Relaxed structures from a DFT study of these cases:
- bis(ethylcyclopentadienyl)ruthenium adsorbed on a full inhibitor layer of ethanol (bound by EtOH → C2H5O* + ½ H2; 6.7 per nm²) on bare W(110)
- the reaction Ru(EtCp)2 → C14H17Ru* + H* (by C-H scission; Ru(EtCp)2 = bis(ethylcyclopentadienyl)ruthenium) at a full inhibitor layer of ethanol (bound by EtOH → C2H5O* + ½ H2; 6.7 per nm²) on bare W(110)
- the reaction [C2H5O]* + Ru(EtCp)2 → EtCp* + [C2H5O]Ru(EtCp) (Ru(EtCp)2 = bis(ethylcyclopentadienyl)ruthenium) at a full inhibitor layer of ethanol (bound by EtOH → C2H5O* + ½ H2; 6.7 per nm²) on bare W(110)
- the reaction Ru(EtCp)2 → Ru(EtCp)* + EtCp* (Ru(EtCp)2 = bis(ethylcyclopentadienyl)ruthenium) at a full inhibitor layer of ethanol (bound by EtOH → C2H5O* + ½ H2; 6.7 per nm²) on bare W(110)
- bis(ethylcyclopentadienyl)ruthenium adsorbed on a full inhibitor layer of ethanol (bound by EtOH → C2H5O* + ½ H2; 6.7 per nm²), less one molecule per cell, on bare W(110)
- the reaction Ru(EtCp)2 → C14H17Ru* + H* (by C-H scission; Ru(EtCp)2 = bis(ethylcyclopentadienyl)ruthenium) at a full inhibitor layer of ethanol (bound by EtOH → C2H5O* + ½ H2; 6.7 per nm²), less one molecule per cell, on bare W(110)
- the reaction [C2H5O]* + Ru(EtCp)2 → EtCp* + [C2H5O]Ru(EtCp) (Ru(EtCp)2 = bis(ethylcyclopentadienyl)ruthenium) at a full inhibitor layer of ethanol (bound by EtOH → C2H5O* + ½ H2; 6.7 per nm²), less one molecule per cell, on bare W(110)

They can include metastable forms and reference structures, such as a clean host or a free molecule. Learned potentials proposed many of the starting structures, and made any amorphous part.

A slab (C20H50O10W84), relaxed in r2SCAN+rVV10 with the first 42 atoms held:
164
Lattice="12.9382 0 0 -5.9863 11.47 0 0 0 25" pbc="T T F"
W 3.862 0.273 6
W 11.586 0.819 6
W 6.373 1.365 6
W 1.159 1.912 6
W 8.883 2.458 6
W 3.669 3.004 6
W -1.545 3.55 6
W 6.179 4.096 6
W 0.965 4.643 6
W 8.69 5.189 6
W 3.476 5.735 6
W -1.738 6.281 6
W 5.986 6.827 6
W 0.772 7.374 6
W 8.497 7.92 6
W 3.283 8.466 6
W -1.931 9.012 6
W 5.793 9.558 6
W 0.579 10.104 6
W -4.635 10.651 6
W 3.09 11.197 6
W 0 0 8.235
W 7.724 0.546 8.235
W 2.51 1.092 8.235
W 10.235 1.639 8.235
W 5.021 2.185 8.235
W -0.193 2.731 8.235
W 7.531 3.277 8.235
W 2.317 3.823 8.235
W 10.042 4.37 8.235
W 4.828 4.916 8.235
W -0.386 5.462 8.235
W 7.338 6.008 8.235
W 2.124 6.554 8.235
W -3.09 7.101 8.235
W 4.635 7.647 8.235
W -0.579 8.193 8.235
W 7.145 8.739 8.235
W 1.931 9.285 8.235
W -3.283 9.832 8.235
W 4.441 10.378 8.235
W -0.772 10.924 8.235
W 6.191 4.109 10.43
W 3.865 0.279 10.467
W 11.59 0.814 10.485
W 6.391 1.401 10.464
W 1.162 1.91 10.476
W 8.889 2.452 10.462
W 3.655 3.024 10.482
W -1.544 3.544 10.477
W 0.96 4.644 10.485
W 8.682 5.168 10.472
W 3.481 5.756 10.484
W -1.725 6.3 10.483
W 5.995 6.842 10.466
W 0.765 7.377 10.464
W 8.51 7.922 10.471
W 3.285 8.462 10.47
W -1.933 9.007 10.48
W 5.781 9.537 10.518
W 0.576 10.089 10.476
W -4.633 10.654 10.482
W 3.097 11.189 10.478
W 7.683 0.624 12.578
W 5.124 2.266 12.562
W -0.256 2.704 12.646
W 10.016 4.352 12.565
W 4.888 4.949 12.599
W 7.318 6.067 12.574
W 2.16 6.519 12.588
W -3.095 7.053 12.634
W -3.158 9.858 12.643
W -0.799 10.958 12.588
W 0.078 0.053 12.663
W 2.489 1.044 12.68
W 10.243 1.645 12.691
W 2.389 3.743 12.69
W -0.334 5.453 12.693
W 7.135 8.755 12.661
W 1.887 9.291 12.67
W 4.287 10.391 12.669
W -0.534 8.141 12.751
W 7.568 3.366 12.92
W 4.649 7.741 12.9
O 5.94 0.835 14.029
O 3.218 5.193 14.056
O -2.364 8.377 14.124
O -0.152 4.104 14.335
O 6.872 10.107 14.288
O 10.219 0.288 14.36
O 2.659 2.345 14.361
O 0.671 8.821 14.427
O 7.496 3.428 14.836
O 4.804 7.69 14.805
H 8.444 1.001 15.142
H -2.067 4.217 15.078
H 2.087 7.505 15.097
H -4.265 10.586 15.15
H 0.979 1.518 15.221
H 4.476 1.307 15.343
H 0.43 6.987 15.348
H 2.712 10.729 15.302
C 9.198 0.231 15.365
C 5.536 1.066 15.4
C -1.066 3.906 15.414
C 1.092 7.858 15.4
C -5.217 10.107 15.437
C 1.802 2.187 15.501
C 3.284 5.197 15.502
H -1.128 2.83 15.623
H 4.696 3.582 15.593
H 5.422 5.192 15.642
C -2.359 8.327 15.568
H 6.089 1.943 15.732
H 9.274 2.982 15.748
H 1.353 3.154 15.716
H 7.927 9.063 15.693
H 5.036 9.515 15.662
H 8.774 4.672 15.807
H -2.738 6.231 15.75
H 3.228 6.238 15.818
H 8.737 7.205 15.754
H -0.648 10.45 15.833
C 8.408 3.641 15.883
H 2.401 4.674 15.871
H -1.318 8.24 15.876
C 4.564 8.555 15.884
H -2.734 9.288 15.929
C 4.574 4.591 15.98
H 3.49 8.743 15.969
C -3.166 7.171 16.1
H 12.689 0.314 16.333
C -0.214 11.344 16.279
H 0.848 11.163 16.43
H -0.621 5.741 16.466
H 2.898 0.659 16.586
C 7.111 10.816 16.625
C 2.527 1.676 16.726
C -0.672 4.67 16.661
C 9.758 0.45 16.755
H 10.335 1.376 16.81
C 1.145 8.391 16.818
H 1.786 9.268 16.903
H 3.367 2.32 16.994
H 0.294 4.346 17.053
H 4.579 4.556 17.074
H 6.178 7.782 17.092
H 6.316 10.23 17.077
H 4.418 11.098 17.058
C 7.777 3.42 17.244
H -3.151 7.181 17.194
C 5.104 7.966 17.174
H 0.159 8.66 17.201
H 5.31 0.048 17.255
H 7.429 2.392 17.362
H 6.931 4.092 17.392
H -1.424 4.505 17.438
H 4.617 7.019 17.41
H -5.06 10.972 17.386
H 8.936 0.519 17.473
H 1.556 7.609 17.465
H 1.829 1.669 17.566
H 8.515 3.615 18.026
H 4.929 8.651 18.008

A slab (C32H63O9RuW84), relaxed in r2SCAN+rVV10 with the first 42 atoms held:
189
Lattice="12.9382 0 0 -5.9863 11.47 0 0 0 30" pbc="T T F"
W 3.862 0.273 6
W 11.586 0.819 6
W 6.373 1.365 6
W 1.159 1.912 6
W 8.883 2.458 6
W 3.669 3.004 6
W -1.545 3.55 6
W 6.179 4.096 6
W 0.965 4.643 6
W 8.69 5.189 6
W 3.476 5.735 6
W -1.738 6.281 6
W 5.986 6.827 6
W 0.772 7.374 6
W 8.497 7.92 6
W 3.283 8.466 6
W -1.931 9.012 6
W 5.793 9.558 6
W 0.579 10.104 6
W -4.635 10.651 6
W 3.09 11.197 6
W 0 0 8.235
W 7.724 0.546 8.235
W 2.51 1.092 8.235
W 10.235 1.639 8.235
W 5.021 2.185 8.235
W -0.193 2.731 8.235
W 7.531 3.277 8.235
W 2.317 3.823 8.235
W 10.042 4.37 8.235
W 4.828 4.916 8.235
W -0.386 5.462 8.235
W 7.338 6.008 8.235
W 2.124 6.554 8.235
W -3.09 7.101 8.235
W 4.635 7.647 8.235
W -0.579 8.193 8.235
W 7.145 8.739 8.235
W 1.931 9.285 8.235
W -3.283 9.832 8.235
W 4.441 10.378 8.235
W -0.772 10.924 8.235
W 3.284 8.474 10.441
W 3.864 0.284 10.479
W 11.581 0.807 10.479
W 6.376 1.39 10.471
W 1.158 1.915 10.472
W 8.886 2.475 10.459
W 3.675 3.016 10.495
W -1.545 3.544 10.472
W 6.184 4.099 10.483
W 0.967 4.65 10.469
W 8.705 5.196 10.485
W 3.491 5.76 10.477
W -1.73 6.295 10.469
W 6 6.834 10.46
W 0.77 7.38 10.473
W 8.506 7.913 10.492
W -1.93 9.011 10.483
W 5.774 9.527 10.52
W 0.566 10.1 10.457
W -4.648 10.639 10.482
W 3.089 11.198 10.471
W 7.72 0.609 12.526
W 2.433 1.022 12.6
W -0.232 2.656 12.606
W 10.099 4.369 12.573
W 4.815 4.956 12.566
W 2.18 6.547 12.56
W 7.094 8.647 12.629
W 4.294 10.358 12.64
W -0.832 10.952 12.632
W 0.1 0.044 12.692
W 10.275 1.667 12.691
W 7.49 3.286 12.704
W 2.363 3.901 12.725
W -0.314 5.486 12.663
W 7.397 6.036 12.677
W -3.05 7.085 12.703
W -0.505 8.14 12.668
W 1.92 9.351 12.652
W -3.167 9.841 12.667
W 5.081 2.223 12.761
W 4.636 7.69 12.904
O 3.174 2.357 14.043
O 0.437 3.967 14.114
O 7.11 10.026 14.18
O 10.583 0.197 14.257
O 5.288 0.727 14.338
O 7.34 4.682 14.344
O -3.273 8.523 14.323
O 0.727 8.836 14.332
O 4.605 7.644 14.83
H 7.138 0.055 14.94
H 1.571 7.068 15.007
H -1.47 8.972 15.226
C 6.32 0.696 15.319
H 9.186 4.638 15.286
H 6.723 1.705 15.449
H 5.258 5.771 15.381
C 1.095 7.986 15.41
H 2.947 11.226 15.409
C 9.952 0.132 15.538
C 3.102 2.171 15.473
H 9.43 2.206 15.541
C -0.013 3.767 15.474
H -1.099 3.914 15.462
C 8.145 4.952 15.487
C -2.51 8.764 15.507
H 8.17 6.038 15.629
C 7.015 9.841 15.587
H 3.386 1.135 15.663
H 0.174 2.718 15.726
H 2.058 2.302 15.759
C 4.692 6.624 15.788
H 5.999 9.502 15.808
H 5.046 2.997 15.892
H 3.736 4.166 15.94
H 0.173 7.665 15.908
H 2.964 8.919 15.883
H 7.7 9.027 15.85
H -0.231 0.456 15.993
H 3.671 6.268 15.992
H -2.246 6.681 15.971
H -2.904 9.677 15.971
H 4.506 10.87 16.147
H -4.541 11.392 16.148
C 9.957 1.493 16.184
C 4.005 3.141 16.187
H 10.98 1.85 16.309
H 1.743 4.735 16.256
H 0.273 5.714 16.337
C -5.578 11.108 16.332
C 0.667 4.706 16.438
C 2.024 8.676 16.378
C -2.583 7.596 16.466
H -0.571 10.597 16.487
C 5.816 0.132 16.63
H 7.618 3.183 16.612
C 7.588 4.269 16.717
H -3.602 7.44 16.829
H 1.569 9.585 16.771
H 6.554 4.571 16.887
H 6.39 7.34 16.923
H 5.041 0.764 17.065
C 5.333 7.115 17.073
H 9.479 1.472 17.165
H 2.238 8.01 17.22
H 6.64 0.075 17.347
H 3.918 3.004 17.269
H -1.938 7.785 17.329
H 10.402 3.863 17.369
H 4.832 8.019 17.427
H 7.216 10.961 17.406
H 0.492 4.372 17.463
H 8.176 4.533 17.6
H 5.251 6.351 17.85
C 10.845 3.898 18.352
H -0.983 1.954 18.49
H 2.889 10.933 18.532
H 10.521 0.05 18.767
H 7.773 1.642 18.78
C -1.278 2.887 18.949
H -2.768 5.884 19.132
H 4.107 9.857 19.204
C 3.754 10.89 19.197
C -2.212 4.97 19.285
C 8.065 1.993 19.758
H 7.089 4.007 19.853
Ru 9.866 3.162 20.152
C -0.888 3.326 20.254
C 7.696 3.251 20.328
C -1.474 4.619 20.456
C 3.404 11.351 20.605
C 8.873 1.283 20.706
H 1.067 2.758 20.844
H 2.646 10.677 21.025
H -0.148 1.518 21.068
C 0.034 2.592 21.177
H -1.38 5.223 21.345
H 4.28 11.259 21.254
C 8.273 3.33 21.631
C 8.996 2.12 21.86
H 8.182 4.158 22.317
C -0.093 2.998 22.638
H 9.537 1.863 22.759
H 0.193 4.041 22.785
H -1.123 2.883 22.981
H 0.553 2.388 23.27

A slab (C32H63O9RuW84), relaxed in r2SCAN+rVV10 with the first 42 atoms held:
189
Lattice="12.9382 0 0 -5.9863 11.47 0 0 0 30" pbc="T T F"
W 3.862 0.273 6
W 11.586 0.819 6
W 6.373 1.365 6
W 1.159 1.912 6
W 8.883 2.458 6
W 3.669 3.004 6
W -1.545 3.55 6
W 6.179 4.096 6
W 0.965 4.643 6
W 8.69 5.189 6
W 3.476 5.735 6
W -1.738 6.281 6
W 5.986 6.827 6
W 0.772 7.374 6
W 8.497 7.92 6
W 3.283 8.466 6
W -1.931 9.012 6
W 5.793 9.558 6
W 0.579 10.104 6
W -4.635 10.651 6
W 3.09 11.197 6
W 0 0 8.235
W 7.724 0.546 8.235
W 2.51 1.092 8.235
W 10.235 1.639 8.235
W 5.021 2.185 8.235
W -0.193 2.731 8.235
W 7.531 3.277 8.235
W 2.317 3.823 8.235
W 10.042 4.37 8.235
W 4.828 4.916 8.235
W -0.386 5.462 8.235
W 7.338 6.008 8.235
W 2.124 6.554 8.235
W -3.09 7.101 8.235
W 4.635 7.647 8.235
W -0.579 8.193 8.235
W 7.145 8.739 8.235
W 1.931 9.285 8.235
W -3.283 9.832 8.235
W 4.441 10.378 8.235
W -0.772 10.924 8.235
W 3.868 0.278 10.491
W 11.576 0.808 10.487
W 6.363 1.375 10.471
W 1.164 1.918 10.461
W 8.89 2.478 10.467
W 3.673 3.019 10.507
W -1.54 3.55 10.475
W 6.181 4.091 10.481
W 0.965 4.649 10.464
W 8.713 5.202 10.486
W 3.49 5.763 10.467
W -1.729 6.287 10.474
W 5.991 6.841 10.455
W 0.771 7.375 10.479
W 8.511 7.913 10.467
W 3.289 8.484 10.469
W -1.932 9.006 10.478
W 5.769 9.526 10.521
W 0.572 10.089 10.458
W -4.649 10.645 10.456
W 3.095 11.19 10.479
W 7.718 0.566 12.521
W 0.075 0.055 12.612
W 2.423 1.026 12.599
W -0.256 2.696 12.623
W 10.039 4.408 12.64
W 4.868 4.948 12.583
W 7.368 6.054 12.619
W 2.166 6.517 12.558
W 7.117 8.664 12.592
W -3.233 9.862 12.641
W 10.27 1.667 12.705
W 7.475 3.209 12.66
W 2.387 3.871 12.654
W -0.358 5.471 12.682
W -3.042 7.175 12.71
W -0.525 8.143 12.664
W 1.937 9.35 12.677
W -0.822 10.948 12.667
W 5.103 2.179 12.816
W 4.328 10.389 12.768
W 4.593 7.628 12.889
O 3.1 2.389 14.043
O 8.297 4.619 14.034
O 6.333 10.076 14.003
O 0.179 3.999 14.227
O -3.417 8.567 14.338
O 0.687 8.838 14.315
O 10.345 0.352 14.353
O 5.113 0.68 14.403
O 4.57 7.605 14.83
H 1.451 7.094 15.131
H -1.642 9.105 15.249
H 0.711 11.164 15.239
H 8.53 0.237 15.307
H 5.065 5.677 15.306
H -1.505 3.908 15.395
C 6.546 9.897 15.429
C 6.026 0.521 15.491
C 2.85 2.27 15.459
C -0.42 3.789 15.512
C 8.448 4.869 15.45
C 0.978 8.039 15.458
C -2.685 8.887 15.52
H 7.229 9.047 15.544
C 9.591 0.327 15.558
H 6.627 1.432 15.578
H 1.772 2.382 15.597
H 8.363 5.95 15.579
H -4.834 11.356 15.621
H 3.134 1.256 15.741
H 9.698 2.443 15.718
H 9.47 4.585 15.72
C 5.211 6.699 15.692
H 6.297 6.882 15.67
H -0.241 2.747 15.799
H 12.463 0.521 15.872
H 3.369 4.311 15.882
H 0.024 7.775 15.926
H 5.581 9.618 15.853
H -3.116 9.81 15.926
H 6.424 4.388 15.96
H 2.846 8.95 15.967
H 7.56 3.05 16.145
H 4.698 3.163 16.089
H -2.363 6.846 16.113
H 3.885 10.899 16.121
C -5.812 11.136 16.056
C 3.625 3.307 16.229
C 7.433 4.124 16.269
H -0.144 5.77 16.284
C 9.845 1.575 16.365
C 1.87 8.779 16.424
C 0.13 4.747 16.54
C -2.761 7.772 16.537
H 1.218 4.684 16.594
H 1.424 9.733 16.707
H -1.336 10.826 16.675
C 5.319 0.208 16.795
H 10.864 1.606 16.755
H -3.794 7.599 16.847
H 3.622 6.52 17.142
C 4.676 6.8 17.106
H -5.7 10.988 17.135
H 4.75 1.055 17.178
H 9.157 1.643 17.21
H 3.394 3.23 17.295
H 7.569 4.363 17.327
H 2.01 8.186 17.331
H -2.175 8.027 17.425
H -0.285 4.516 17.525
H 4.773 7.817 17.493
H 0.075 11.413 17.554
H 10.117 3.808 17.754
H 5.236 6.126 17.761
H 7.053 1.841 18.357
H 2.362 11.246 18.503
C 10.105 4.104 18.79
H 8.993 6.047 18.754
H 5.906 4.151 19.102
H 9.799 0.477 19.219
C 9.511 5.288 19.32
C 7.024 2.229 19.363
C 2.983 11.263 19.402
H 3.383 10.257 19.538
H 11.244 2.458 19.788
C 6.415 3.46 19.756
C 10.701 3.387 19.873
Ru 8.547 3.544 20.216
C 7.567 1.596 20.528
C 8.171 0.23 20.623
C 9.736 5.296 20.729
H 1.373 10.982 20.797
C 10.474 4.12 21.083
C 6.585 3.604 21.166
H 9.417 6.062 21.419
H 8.805 0.188 21.513
C 7.293 2.459 21.638
H 6.229 4.426 21.767
H 11.857 1.843 22.037
C -1.95 3.792 22.449
H 10.179 1.793 22.579
H -0.977 4.282 22.582
H 7.562 2.258 22.665
C 11.136 2.3 22.717
H 10.319 4.239 23.189
H 11.482 2.119 23.735

A slab (C18H45O9W84), relaxed in r2SCAN+rVV10 with the first 42 atoms held:
156
Lattice="12.9382 0 0 -5.9863 11.47 0 0 0 25" pbc="T T F"
W 3.862 0.273 6
W 11.586 0.819 6
W 6.373 1.365 6
W 1.159 1.912 6
W 8.883 2.458 6
W 3.669 3.004 6
W -1.545 3.55 6
W 6.179 4.096 6
W 0.965 4.643 6
W 8.69 5.189 6
W 3.476 5.735 6
W -1.738 6.281 6
W 5.986 6.827 6
W 0.772 7.374 6
W 8.497 7.92 6
W 3.283 8.466 6
W -1.931 9.012 6
W 5.793 9.558 6
W 0.579 10.104 6
W -4.635 10.651 6
W 3.09 11.197 6
W 0 0 8.235
W 7.724 0.546 8.235
W 2.51 1.092 8.235
W 10.235 1.639 8.235
W 5.021 2.185 8.235
W -0.193 2.731 8.235
W 7.531 3.277 8.235
W 2.317 3.823 8.235
W 10.042 4.37 8.235
W 4.828 4.916 8.235
W -0.386 5.462 8.235
W 7.338 6.008 8.235
W 2.124 6.554 8.235
W -3.09 7.101 8.235
W 4.635 7.647 8.235
W -0.579 8.193 8.235
W 7.145 8.739 8.235
W 1.931 9.285 8.235
W -3.283 9.832 8.235
W 4.441 10.378 8.235
W -0.772 10.924 8.235
W 3.868 0.278 10.489
W 11.576 0.81 10.49
W 6.362 1.375 10.471
W 1.162 1.914 10.456
W 8.891 2.476 10.468
W 3.674 3.018 10.497
W -1.54 3.548 10.481
W 6.184 4.093 10.479
W 0.961 4.646 10.464
W 8.714 5.202 10.488
W 3.491 5.766 10.464
W -1.729 6.286 10.48
W 5.993 6.842 10.454
W 0.769 7.371 10.482
W 8.511 7.913 10.469
W 3.287 8.482 10.469
W -1.932 9.006 10.48
W 5.768 9.527 10.517
W 0.572 10.086 10.459
W -4.649 10.645 10.455
W 3.093 11.189 10.479
W 7.714 0.563 12.521
W 0.075 0.057 12.612
W 2.424 1.03 12.597
W -0.253 2.697 12.637
W 2.396 3.858 12.616
W 10.021 4.416 12.638
W 4.88 4.953 12.581
W 7.375 6.055 12.625
W 2.152 6.498 12.556
W 7.117 8.662 12.589
W -3.228 9.868 12.642
W 10.256 1.662 12.71
W 7.471 3.211 12.66
W -0.366 5.453 12.702
W -3.048 7.179 12.72
W -0.528 8.142 12.666
W 1.932 9.342 12.678
W -0.818 10.951 12.667
W 5.095 2.191 12.811
W 4.334 10.382 12.757
W 4.588 7.626 12.882
O 3.076 2.406 14.044
O 6.333 10.075 13.997
O 8.278 4.6 14.059
O 0.02 3.994 14.29
O -3.4 8.616 14.35
O 0.695 8.802 14.328
O 10.322 0.326 14.354
O 5.132 0.695 14.394
O 4.55 7.59 14.824
H 1.467 7.039 15.108
H 6.967 1.159 15.195
H 4.995 5.639 15.248
H -1.725 3.513 15.259
H -1.601 9.003 15.303
H 2.569 11.348 15.307
C 6.094 0.536 15.438
C 2.708 2.323 15.436
C 6.574 9.858 15.415
H 0.426 10.96 15.436
H 1.629 2.148 15.456
C -0.683 3.76 15.509
C 8.399 4.774 15.489
C 0.974 7.97 15.452
C -2.676 8.982 15.527
H 7.309 9.05 15.489
C 9.587 0.144 15.558
H 6.262 6.804 15.636
H -4.89 11.393 15.648
H 2.571 4.45 15.717
H 8.368 5.851 15.67
C 5.172 6.648 15.661
H 3.213 1.446 15.842
H 9.327 2.24 15.832
H 9.392 4.415 15.778
H 5.634 9.502 15.836
H -2.966 10.008 15.786
H 12.376 0.463 15.935
H 6.332 4.38 15.923
H -1.043 5.822 15.889
H 0.016 7.672 15.89
H -0.247 2.875 15.987
H 2.813 8.894 16.039
H 7.378 2.976 16.08
H 4.144 3.766 16.141
H 4.028 10.754 16.084
C 7.087 11.107 16.081
C 3.068 3.588 16.172
C 7.317 4.049 16.244
C 9.646 1.38 16.421
C -0.61 4.966 16.41
H -2.716 7.013 16.389
C 1.831 8.689 16.465
H 0.423 5.206 16.671
C -2.982 8.034 16.664
C 5.542 0.908 16.796
H 10.657 1.569 16.785
H 5.23 1.953 16.832
H 1.363 9.624 16.782
H -4.044 8.056 16.922
H 4.692 0.275 17.062
H 3.584 6.47 17.107
C 4.645 6.721 17.079
H 2.756 3.506 17.216
H 7.218 10.927 17.152
H 8.982 1.275 17.283
H 7.428 4.245 17.315
H -1.172 4.791 17.331
H 1.961 8.06 17.349
H 4.772 7.723 17.493
H 6.319 0.763 17.552
H -2.406 8.312 17.551
H 5.184 6.013 17.714

A slab (C32H63O9RuW84), relaxed in r2SCAN+rVV10 with the first 42 atoms held:
189
Lattice="12.9382 0 0 -5.9863 11.47 0 0 0 30" pbc="T T F"
W 3.862 0.273 6
W 11.586 0.819 6
W 6.373 1.365 6
W 1.159 1.912 6
W 8.883 2.458 6
W 3.669 3.004 6
W -1.545 3.55 6
W 6.179 4.096 6
W 0.965 4.643 6
W 8.69 5.189 6
W 3.476 5.735 6
W -1.738 6.281 6
W 5.986 6.827 6
W 0.772 7.374 6
W 8.497 7.92 6
W 3.283 8.466 6
W -1.931 9.012 6
W 5.793 9.558 6
W 0.579 10.104 6
W -4.635 10.651 6
W 3.09 11.197 6
W 0 0 8.235
W 7.724 0.546 8.235
W 2.51 1.092 8.235
W 10.235 1.639 8.235
W 5.021 2.185 8.235
W -0.193 2.731 8.235
W 7.531 3.277 8.235
W 2.317 3.823 8.235
W 10.042 4.37 8.235
W 4.828 4.916 8.235
W -0.386 5.462 8.235
W 7.338 6.008 8.235
W 2.124 6.554 8.235
W -3.09 7.101 8.235
W 4.635 7.647 8.235
W -0.579 8.193 8.235
W 7.145 8.739 8.235
W 1.931 9.285 8.235
W -3.283 9.832 8.235
W 4.441 10.378 8.235
W -0.772 10.924 8.235
W 3.87 0.28 10.489
W 11.578 0.813 10.482
W 6.367 1.375 10.462
W 1.161 1.907 10.462
W 8.89 2.475 10.462
W 3.68 3.024 10.516
W -1.543 3.547 10.475
W 6.184 4.111 10.479
W 0.953 4.636 10.468
W 8.708 5.209 10.477
W 3.485 5.756 10.476
W -1.731 6.287 10.474
W 5.981 6.829 10.473
W 0.761 7.367 10.47
W 8.508 7.924 10.481
W 3.284 8.463 10.456
W -1.932 9.011 10.486
W 5.777 9.532 10.516
W 0.57 10.087 10.457
W -4.639 10.651 10.465
W 3.087 11.188 10.465
W 7.716 0.547 12.525
W 0.07 0.053 12.631
W 2.423 1.046 12.637
W -0.301 2.697 12.634
W 7.508 3.22 12.623
W 2.349 3.804 12.617
W 10.009 4.403 12.615
W 7.381 6.084 12.605
W 2.151 6.51 12.558
W 7.129 8.713 12.629
W -3.174 9.863 12.646
W 10.247 1.628 12.705
W 5.131 2.217 12.733
W -0.401 5.434 12.692
W -3.039 7.173 12.722
W -0.505 8.142 12.663
W 1.915 9.319 12.653
W 4.302 10.375 12.671
W -0.799 10.963 12.678
W 4.878 4.893 12.787
W 4.639 7.668 12.85
H 3.043 5.204 13.686
O 8.271 4.646 14.028
O 2.622 2.408 14.235
O 6.853 10.132 14.219
O 10.318 0.209 14.346
O 5.067 0.833 14.339
O -0.177 4.028 14.308
O -3.266 8.533 14.348
O 0.868 8.605 14.349
O 4.576 7.925 14.755
H 8.385 0.406 15.009
C 5.075 4.398 14.994
H 1.114 6.644 14.984
H -4.423 10.929 15.133
H 6.821 1.413 15.239
H 0.964 1.665 15.193
H 5.292 3.342 15.19
H 10.904 3.804 15.171
H 6.019 4.903 15.215
H 2.516 7.727 15.218
C 1.428 7.662 15.284
H -1.415 8.656 15.267
C 1.856 2.256 15.436
C 8.494 4.913 15.435
C -5.309 10.342 15.409
C 3.354 11.463 15.367
C 5.856 0.969 15.522
C -0.976 3.846 15.471
H 9.511 5.304 15.51
C -2.475 8.811 15.503
H 0.453 10.376 15.517
H 3.201 10.383 15.483
H 1.513 3.245 15.743
H 7.816 5.724 15.721
H 3.699 5.871 15.743
H -2.594 9.875 15.732
H 8.812 2.844 15.765
H 6.27 8.457 15.753
H 7.978 9.369 15.751
H -0.739 2.865 15.901
H 3.119 4.249 15.892
C 5.397 7.821 15.893
C 4.019 4.853 16.001
H -0.911 5.918 15.985
H 5.762 6.795 15.979
H 12.394 0.497 16.104
H 3.086 0.662 16.199
H 5.355 1.69 16.174
C 0.058 11.116 16.214
C 8.308 3.673 16.261
H 7.254 3.424 16.381
C 2.674 1.621 16.525
H 10.242 1.576 16.527
C -0.713 4.955 16.459
H -2.707 6.916 16.511
C 6.819 11.027 16.473
H -0.883 10.738 16.618
C 9.718 0.635 16.692
C 1.002 7.93 16.712
C -2.898 7.972 16.69
H 3.493 2.274 16.827
H 0.33 4.949 16.785
H -0.082 7.929 16.827
H 5.992 10.395 16.784
H -3.96 8.093 16.913
H 4.18 9.211 16.998
H 0.756 11.221 17.047
C 4.631 8.227 17.137
H 1.391 8.886 17.064
H 8.815 0.845 17.268
H 8.747 3.807 17.255
H -1.353 4.853 17.34
H -5.492 11.226 17.346
H 4.368 11.465 17.297
H 2.047 1.459 17.406
H 1.412 7.146 17.354
H 3.836 7.518 17.366
C 4.387 4.922 17.463
H 6.564 5.447 17.522
H -2.33 8.273 17.575
C 5.625 5.35 18.043
H 5.298 8.268 18
H 4.52 0.846 18.189
H 7.065 1.753 18.168
H 2.378 4.679 18.409
C 3.42 4.946 18.522
C 5.005 1.402 18.975
C 6.353 1.867 18.969
Ru 5.029 3.593 19.18
C 5.406 5.698 19.412
C 4.033 5.445 19.711
H 2.431 1.116 19.777
H 6.147 6.081 20.098
C 4.396 1.76 20.216
C 6.596 2.512 20.218
H 7.524 2.967 20.529
C 3.021 1.375 20.66
H 3.551 5.601 20.664
H 2.166 3.348 20.864
C 5.391 2.45 20.985
H 3.092 0.458 21.258
C 2.298 2.447 21.465
H 1.317 2.097 21.791
H 5.259 2.851 21.978
H 2.863 2.723 22.357
